Relaxed surfaces of AsBO4 (I-4)

Miller indices refer to the conventional cell with roughly a = 4.5 Å, c = 6.8 Å. A slab's termination, or an adsorbate's site, needn't be the most stable one. Unless it was free, the lattice is the bulk crystal's, which may come from another functional.

A (112) slab (8 As, 8 B and 32 O atoms), relaxed in r2SCAN with the first 14 atoms held:
48
Lattice="4.6546 6.344 0 -4.6546 6.344 0 0 0 23.3536" pbc="T T F"
O -2.665 8.072 5.56
O 1.989 8.073 5.559
O -0.662 3.554 6.172
O -0.662 9.899 6.172
O -3.167 4.461 6.439
O 1.488 4.461 6.438
As -2.263 9.307 6.489
As 2.391 9.307 6.489
B 0.183 4.382 6.836
B 0.183 10.726 6.836
O -0.287 5.085 7.934
O -0.287 11.43 7.933
O -2.422 9.109 8.201
O 2.233 9.109 8.201
O -2.733 6.666 8.517
O 1.922 6.666 8.517
O -0.586 1.364 8.568
O -0.586 7.708 8.568
As -4.331 6.343 8.913
As 0.324 6.343 8.913
B -2.011 7.918 8.887
B 2.644 7.918 8.887
O -2.252 8.11 10.327
O 2.402 8.11 10.327
O 0.026 5.939 10.521
O 0.026 12.283 10.521
O -0.26 3.521 10.847
O -0.26 9.865 10.847
O -2.769 4.535 10.93
O 1.885 4.535 10.93
As -1.862 3.151 11.204
As -1.862 9.495 11.204
B 0.462 4.749 11.28
B 0.462 11.093 11.28
O 0.217 4.926 12.679
O 0.217 11.27 12.679
O -2.201 8.93 12.78
O 2.454 8.93 12.78
O -0.321 1.233 13.146
O -0.321 7.577 13.146
B -1.683 7.681 13.154
B 2.971 7.681 13.154
O -2.462 6.617 13.46
O 2.193 6.617 13.46
As -4.125 6.18 13.804
As 0.53 6.18 13.804
O 0.241 5.825 15.326
O 0.241 12.169 15.326

A (112) slab with H2O added as an adsorbate (8 As, 8 B, 2 H and 33 O atoms), relaxed in r2SCAN with the first 14 atoms held:
51
Lattice="4.6546 6.344 0 -4.6546 6.344 0 0 0 23.3536" pbc="T T F"
O 0.279 5.822 5.559
O 0.278 12.167 5.559
As -4.088 6.179 7.082
As 0.567 6.179 7.082
O -2.425 6.63 7.42
O 2.23 6.63 7.42
O -0.282 1.243 7.728
O -0.282 7.587 7.727
B -1.642 7.694 7.705
B 3.012 7.694 7.705
O -2.158 8.957 8.056
O 2.496 8.957 8.056
O 0.269 4.93 8.209
O 0.269 11.274 8.209
B 0.504 4.787 9.602
As -1.845 9.523 9.644
B 0.506 11.073 9.604
As -1.804 3.147 9.656
O 1.931 4.576 9.939
O -0.219 3.559 10.045
O -2.734 4.51 9.965
O -0.235 9.849 10.011
O 0.073 6.01 10.29
O 0.074 12.253 10.373
O 2.478 8.111 10.549
O -2.296 8.185 10.565
As 0.319 6.414 11.909
As -4.263 6.296 11.979
B 2.698 7.866 11.997
B -2.002 7.99 11.992
O -0.556 7.813 12.243
O -0.543 1.287 12.333
O 1.933 6.622 12.311
O -2.657 6.668 12.339
O 2.29 9.011 12.745
O -2.448 9.121 12.753
O -0.272 5.142 12.885
O -0.159 11.366 12.965
H -1.176 5.387 13.169
B 0.272 10.634 14.063
O -3.07 4.33 14.482
As -2.195 9.145 14.47
As 2.398 9.11 14.476
O -0.608 9.839 14.712
O -0.601 3.098 14.808
O 1.522 4.147 15.009
B 0.148 4.202 15.189
O -2.337 7.736 15.219
O 1.797 7.876 15.304
O -0.43 5.269 15.755
H 0.149 6.025 15.913

A (112) slab with H2O added as an adsorbate (8 As, 8 B, 2 H and 33 O atoms), relaxed in r2SCAN with the first 14 atoms held:
51
Lattice="4.6546 6.344 0 -4.6546 6.344 0 0 0 23.3536" pbc="T T F"
O 0.279 5.822 5.559
O 0.278 12.167 5.559
As -4.088 6.179 7.082
As 0.567 6.179 7.082
O -2.425 6.63 7.42
O 2.23 6.63 7.42
O -0.282 1.243 7.728
O -0.282 7.587 7.727
B -1.642 7.694 7.705
B 3.012 7.694 7.705
O -2.158 8.957 8.056
O 2.496 8.957 8.056
O 0.269 4.93 8.209
O 0.269 11.274 8.209
As -1.826 3.164 9.646
B 0.507 4.747 9.606
As -1.817 9.493 9.649
B 0.504 11.097 9.603
O -0.225 3.519 10.018
O -2.729 4.546 9.951
O 1.929 4.524 9.956
O -0.22 9.869 10.029
O 0.051 12.294 10.341
O 0.079 5.939 10.355
O -2.185 8.096 10.524
O 2.422 8.136 10.54
As -4.317 6.373 11.941
As 0.368 6.3 11.974
B -1.972 7.906 11.97
B 2.67 7.957 11.981
O -0.553 1.402 12.29
O -2.714 6.665 12.339
O -0.567 7.662 12.337
O 1.951 6.721 12.373
O -2.401 9.113 12.639
O 2.285 9.163 12.667
O -0.053 4.951 12.899
O -0.287 11.466 12.923
B 0.198 10.76 14.002
B 0.192 4.697 14.325
As -2.22 9.293 14.341
As -2.212 3.054 14.37
O -3.158 4.526 14.421
O -0.612 9.887 14.645
O 1.554 4.384 14.671
O -0.692 3.679 14.818
O -0.034 6.072 15.106
H -0.889 6.573 15.071
H 0.717 6.72 15.162
O -2.347 7.91 15.174
O 1.966 8.125 15.247

A (112) slab with NH3 added as an adsorbate (8 As, 8 B, 3 H, 1 N and 32 O atoms), relaxed in r2SCAN with the first 14 atoms held:
52
Lattice="4.6546 6.344 0 -4.6546 6.344 0 0 0 23.3536" pbc="T T F"
O 0.279 5.822 5.559
O 0.278 12.167 5.559
As -4.088 6.179 7.082
As 0.567 6.179 7.082
O -2.425 6.63 7.42
O 2.23 6.63 7.42
O -0.282 1.243 7.728
O -0.282 7.587 7.727
B -1.642 7.694 7.705
B 3.012 7.694 7.705
O -2.158 8.957 8.056
O 2.496 8.957 8.056
O 0.269 4.93 8.209
O 0.269 11.274 8.209
As -1.74 3.143 9.623
B 0.563 4.734 9.596
As -1.727 9.555 9.625
B 0.596 11.147 9.595
O -2.582 4.594 9.67
O 1.997 4.586 9.889
O -0.131 3.476 10
O -0.121 9.909 10.025
O 0.061 5.869 10.416
O 0.229 12.286 10.446
O -2.11 8.255 10.617
O 2.391 8.306 10.696
H -2.104 5.029 11.359
As 0.479 6.379 11.974
H 1.554 10.223 12.038
N -2.743 4.828 12.116
As -4.036 6.302 12.11
B 2.84 7.821 12.098
B -1.802 8.164 12.063
O -0.42 1.337 12.221
O 2.125 6.521 12.241
O -0.335 7.806 12.27
O -2.623 7.133 12.607
O -1.951 9.435 12.729
H -2.266 4.924 13.002
O -0.177 5.191 13.047
O 2.316 8.797 13.045
O -0.132 11.819 13.48
B 0.311 4.459 14.124
B 0.334 10.888 14.379
O 1.608 4.595 14.52
As -2.075 9.484 14.464
As -2.077 2.866 14.698
O -2.978 4.388 14.677
O -0.489 3.57 14.77
O -0.537 10.057 15.016
O -2.554 8.199 15.283
O 2.281 8.114 15.814

A (112) slab with NH3 added as an adsorbate (8 As, 8 B, 3 H, 1 N and 32 O atoms), relaxed in r2SCAN with the first 14 atoms held:
52
Lattice="4.6546 6.344 0 -4.6546 6.344 0 0 0 23.3536" pbc="T T F"
O 0.279 5.822 5.559
O 0.278 12.167 5.559
As -4.088 6.179 7.082
As 0.567 6.179 7.082
O -2.425 6.63 7.42
O 2.23 6.63 7.42
O -0.282 1.243 7.728
O -0.282 7.587 7.727
B -1.642 7.694 7.705
B 3.012 7.694 7.705
O -2.158 8.957 8.056
O 2.496 8.957 8.056
O 0.269 4.93 8.209
O 0.269 11.274 8.209
As -1.819 3.149 9.649
B 0.504 4.751 9.604
As -1.825 9.506 9.646
B 0.506 11.091 9.606
O -0.221 3.524 10.028
O -2.727 4.526 9.956
O 1.925 4.543 9.952
O -0.224 9.863 10.019
O 0.054 5.946 10.345
O 0.074 12.284 10.353
O -2.228 8.131 10.535
O 2.466 8.096 10.522
As 0.342 6.367 11.947
As -4.292 6.311 11.97
B -1.983 7.949 11.976
B 2.68 7.914 11.969
O -0.567 1.332 12.334
O 1.944 6.668 12.343
O -0.554 7.737 12.292
O -2.703 6.715 12.364
O 2.247 9.119 12.635
O -2.375 9.151 12.664
O -0.277 5.111 12.927
O -0.076 11.33 12.916
B 0.202 4.392 14.003
As 2.405 9.312 14.339
B 0.176 11.067 14.344
O 1.501 4.504 14.43
As -2.196 9.379 14.365
O -0.617 3.52 14.638
O -3.094 4.42 14.66
O -0.659 9.968 14.791
H 3.631 6.518 15.029
H -4.035 6.769 15.107
O 2.193 7.965 15.204
N -0.121 12.393 15.205
O -2.668 8.124 15.265
H -0.12 12.142 16.192

A (112) slab (8 As, 8 B and 32 O atoms), relaxed in r2SCAN with the first 14 atoms held:
48
Lattice="4.6546 6.344 0 -4.6546 6.344 0 0 0 23.3536" pbc="T T F"
O 0.279 5.822 5.559
O 0.278 12.167 5.559
As -4.088 6.179 7.082
As 0.567 6.179 7.082
O -2.425 6.63 7.42
O 2.23 6.63 7.42
O -0.282 1.243 7.728
O -0.282 7.587 7.727
B -1.642 7.694 7.705
B 3.012 7.694 7.705
O -2.158 8.957 8.056
O 2.496 8.957 8.056
O 0.269 4.93 8.209
O 0.269 11.274 8.209
As -1.821 3.155 9.646
B 0.507 4.747 9.605
As -1.82 9.499 9.646
B 0.507 11.092 9.606
O -0.222 3.52 10.025
O -2.726 4.534 9.952
O 1.928 4.533 9.953
O -0.221 9.863 10.024
O 0.067 5.938 10.356
O 0.065 12.28 10.358
O -2.21 8.112 10.524
O 2.443 8.113 10.524
As -4.29 6.361 11.959
As 0.367 6.358 11.957
B -1.969 7.927 11.967
B 2.685 7.929 11.968
O -0.544 1.386 12.286
O -2.688 6.675 12.343
O 1.968 6.675 12.342
O -0.544 7.724 12.288
O -2.386 9.113 12.655
O 2.265 9.113 12.655
O -0.252 5.113 12.946
O -0.259 11.466 12.954
B 0.22 4.394 14.027
B 0.22 10.743 14.029
O -3.127 4.471 14.421
O 1.527 4.466 14.424
As -2.223 9.314 14.369
As 2.428 9.316 14.37
O -0.623 3.556 14.684
O -0.62 9.9 14.685
O -2.625 8.076 15.293
O 2.024 8.082 15.298
